Relaxed structures from a DFT study of Mn on Ge's site in Ge (Fd-3m)

They can include metastable forms and reference structures, such as a clean host or a free molecule. Learned potentials proposed many of the starting structures, and made any amorphous part.

A periodic cell (Ge255Mn, charge -2, net moment 5 μB), relaxed in r2SCAN:
256
Lattice="-11.3521 11.3521 11.3521 11.3521 -11.3521 11.3521 11.3521 11.3521 -11.3521" pbc="T T T"
Ge 8.509 8.518 -8.51
Ge 11.31 11.351 -8.512
Ge 8.512 14.149 -8.512
Ge 7.094 7.094 -7.094
Ge 12.77 7.1 -7.096
Ge 9.94 9.918 -7.079
Ge 7.079 12.779 -7.079
Ge 8.51 5.674 -5.672
Ge 14.187 5.679 -5.679
Ge 5.671 8.51 -5.672
Ge 11.346 8.501 -5.662
Ge 8.509 11.348 -5.679
Ge 5.661 14.185 -5.662
Ge 7.089 4.257 -4.255
Ge 12.772 4.256 -4.256
Ge 4.252 7.091 -4.253
Ge 7.094 9.933 -4.256
Ge 9.933 7.085 -4.246
Ge 4.245 12.772 -4.246
Ge 8.507 2.836 -2.836
Ge 14.194 2.84 -2.836
Ge 5.662 5.666 -2.828
Ge 11.35 5.669 -2.83
Ge 2.827 8.502 -2.828
Ge 8.51 8.51 -2.835
Ge 5.671 11.349 -2.835
Ge 2.829 14.19 -2.83
Ge 1.408 1.429 -1.408
Ge 7.084 1.42 -1.417
Ge 12.773 1.423 -1.415
Ge 18.472 1.422 -1.415
Ge 4.229 4.254 -1.416
Ge 9.928 4.253 -1.415
Ge 15.618 4.256 -1.417
Ge 1.415 7.069 -1.415
Ge 7.089 7.094 -1.419
Ge 12.772 7.094 -1.418
Ge 4.254 9.928 -1.419
Ge 9.932 9.934 -1.42
Ge 1.414 12.768 -1.415
Ge 7.095 12.772 -1.42
Ge 4.255 15.611 -1.418
Ge 1.417 18.457 -1.417
Ge 8.507 0.001 -0.001
Ge 14.194 0.001 0.002
Ge 19.864 -0.001 0.042
Mn -0.001 2.838 0
Ge 5.658 2.838 0
Ge 11.351 2.838 0.001
Ge 17.043 2.838 0.001
Ge 2.838 5.677 0.041
Ge 8.507 5.675 0.002
Ge 14.194 5.675 -0.001
Ge -0.001 8.498 0.001
Ge 5.688 8.527 0.005
Ge 11.351 8.514 0.001
Ge 2.835 11.347 0.002
Ge 8.52 11.359 0.001
Ge -0.001 14.19 0
Ge 5.675 14.19 0.001
Ge 2.835 17.034 -0.001
Ge -0.001 19.882 0.001
Ge 1.415 -1.392 1.417
Ge 7.089 -1.418 1.42
Ge 12.772 -1.418 1.419
Ge -1.41 1.429 1.409
Ge 4.229 1.422 1.416
Ge 9.928 1.423 1.416
Ge 15.618 1.42 1.419
Ge 1.407 4.247 1.409
Ge 7.084 4.256 1.418
Ge 12.773 4.253 1.416
Ge -1.417 7.069 1.417
Ge 4.271 7.11 1.411
Ge 9.93 7.094 1.419
Ge 1.416 9.923 1.418
Ge 7.104 9.943 1.419
Ge -1.417 12.768 1.416
Ge 4.255 12.769 1.419
Ge 1.414 15.612 1.416
Ge -1.419 18.457 1.418
Ge 2.827 -2.826 2.829
Ge 8.51 -2.835 2.836
Ge 14.187 -2.842 2.841
Ge 5.663 0.01 2.829
Ge 11.35 0.007 2.831
Ge 17.03 -0.004 2.842
Ge 8.507 2.84 2.837
Ge 14.194 2.836 2.837
Ge 2.838 2.879 2.84
Ge 0.04 5.677 2.84
Ge 5.671 5.68 2.842
Ge 11.351 5.669 2.831
Ge -2.83 8.502 2.829
Ge 2.84 8.51 2.842
Ge 8.515 8.518 2.841
Ge 14.191 8.51 2.836
Ge 0 11.347 2.837
Ge 5.678 11.354 2.841
Ge -2.832 14.19 2.831
Ge 2.829 14.19 2.831
Ge -0.003 17.034 2.837
Ge 5.671 17.031 2.836
Ge 9.933 -1.409 4.247
Ge 1.415 1.422 4.231
Ge -1.417 4.254 4.231
Ge 12.769 7.085 4.247
Ge -4.248 12.772 4.247
Ge 4.245 15.608 4.247
Ge 7.094 -4.257 4.257
Ge 12.77 -4.258 4.262
Ge 4.252 -1.415 4.254
Ge 15.607 -1.419 4.258
Ge 7.089 1.419 4.256
Ge 12.772 1.42 4.257
Ge 4.271 4.249 4.273
Ge 9.93 4.256 4.257
Ge 15.613 4.257 4.256
Ge -4.255 7.091 4.254
Ge 1.409 7.11 4.273
Ge 7.094 7.095 4.258
Ge -1.421 9.928 4.256
Ge 4.256 9.934 4.258
Ge 9.931 9.934 4.263
Ge 1.417 12.769 4.257
Ge 7.095 12.771 4.263
Ge -1.42 15.611 4.257
Ge 8.509 -5.672 5.68
Ge 14.179 -5.686 5.689
Ge 5.671 -2.834 5.673
Ge 11.346 -2.825 5.663
Ge 2.827 0.01 5.664
Ge 8.51 0.002 5.673
Ge 14.187 -0.003 5.68
Ge -0.001 2.838 5.661
Ge 5.688 2.843 5.69
Ge 11.351 2.838 5.677
Ge -2.83 5.666 5.664
Ge 2.84 5.68 5.673
Ge 8.515 5.679 5.68
Ge 14.191 5.674 5.673
Ge -5.674 8.51 5.673
Ge 0.003 8.527 5.69
Ge 5.678 8.518 5.68
Ge 11.355 8.501 5.663
Ge -2.837 11.349 5.673
Ge 2.839 11.354 5.68
Ge 8.522 11.362 5.689
Ge -5.664 14.185 5.663
Ge -0.001 14.19 5.677
Ge 5.661 14.195 5.663
Ge 12.767 -7.098 7.122
Ge 4.255 -4.257 7.096
Ge 9.94 -4.242 7.081
Ge 1.418 -1.418 7.091
Ge 7.094 -1.418 7.095
Ge 12.77 -1.424 7.097
Ge -1.419 1.42 7.086
Ge 4.254 1.419 7.091
Ge 9.932 1.417 7.096
Ge -4.257 4.257 7.091
Ge 1.417 4.256 7.086
Ge 7.104 4.256 7.106
Ge 12.769 4.259 7.097
Ge -7.096 7.094 7.096
Ge -1.421 7.094 7.091
Ge 4.256 7.095 7.096
Ge 9.931 7.1 7.097
Ge -4.258 9.933 7.095
Ge 1.417 9.943 7.106
Ge 7.097 9.937 7.1
Ge 12.761 9.918 7.081
Ge -7.081 12.779 7.081
Ge -1.422 12.772 7.096
Ge 4.26 12.771 7.097
Ge 7.079 15.601 7.081
Ge 8.512 -8.473 8.514
Ge 5.678 -5.672 8.511
Ge 11.31 -5.675 8.514
Ge 2.834 -2.835 8.512
Ge 8.509 -2.842 8.511
Ge -0.003 0.001 8.509
Ge 5.671 0.002 8.512
Ge 11.349 -0.005 8.516
Ge -2.838 2.836 8.509
Ge 2.835 2.84 8.509
Ge 8.52 2.839 8.522
Ge -5.674 5.674 8.512
Ge 0 5.675 8.509
Ge 5.678 5.679 8.517
Ge 11.353 5.682 8.516
Ge -8.512 8.518 8.511
Ge -2.837 8.51 8.512
Ge 2.839 8.518 8.517
Ge 8.522 8.526 8.524
Ge -5.681 11.348 8.511
Ge -0.001 11.359 8.522
Ge 5.687 11.362 8.524
Ge -8.514 14.149 8.514
Ge 9.942 -7.105 9.944
Ge 7.079 -4.242 9.942
Ge 4.245 -1.409 9.935
Ge 9.933 -1.429 9.935
Ge 1.414 1.423 9.93
Ge 7.095 1.417 9.934
Ge -1.417 4.253 9.93
Ge 4.255 4.256 9.932
Ge 9.935 4.26 9.937
Ge -4.248 7.085 9.935
Ge 1.417 7.094 9.932
Ge 7.095 7.1 9.933
Ge -7.081 9.918 9.942
Ge -1.422 9.934 9.934
Ge 4.261 9.934 9.933
Ge 9.935 9.96 9.937
Ge 8.512 -5.675 11.312
Ge 5.661 -2.825 11.348
Ge -5.664 8.501 11.348
Ge -8.514 11.351 11.312
Ge 2.829 0.007 11.352
Ge 8.514 -0.005 11.351
Ge -0.001 2.838 11.353
Ge 5.675 2.838 11.353
Ge -2.832 5.668 11.352
Ge 2.829 5.669 11.353
Ge 8.514 5.682 11.354
Ge -0.001 8.514 11.353
Ge 5.661 8.501 11.357
Ge 7.12 -7.098 12.769
Ge 4.26 -4.258 12.772
Ge 1.417 -1.418 12.774
Ge 7.095 -1.424 12.772
Ge -1.417 1.423 12.775
Ge 4.255 1.42 12.774
Ge -4.258 4.256 12.774
Ge 1.414 4.253 12.775
Ge 7.095 4.259 12.771
Ge -7.098 7.1 12.772
Ge -1.42 7.094 12.774
Ge 4.245 7.085 12.771
Ge 7.079 9.918 12.763
Ge 5.687 -5.686 14.181
Ge 0 0.001 14.196
Ge 5.678 -0.003 14.188
Ge -2.838 2.84 14.196
Ge 2.835 2.836 14.196
Ge -0.003 5.675 14.196
Ge 5.671 5.674 14.193
Ge 4.256 -1.419 15.609
Ge 1.416 1.42 15.62
Ge -1.419 4.256 15.62
Ge 4.254 4.258 15.615
Ge 2.84 -0.004 17.032
Ge -0.001 2.838 17.045
Ge -1.417 1.422 18.474
Ge 0.04 -0.001 19.866
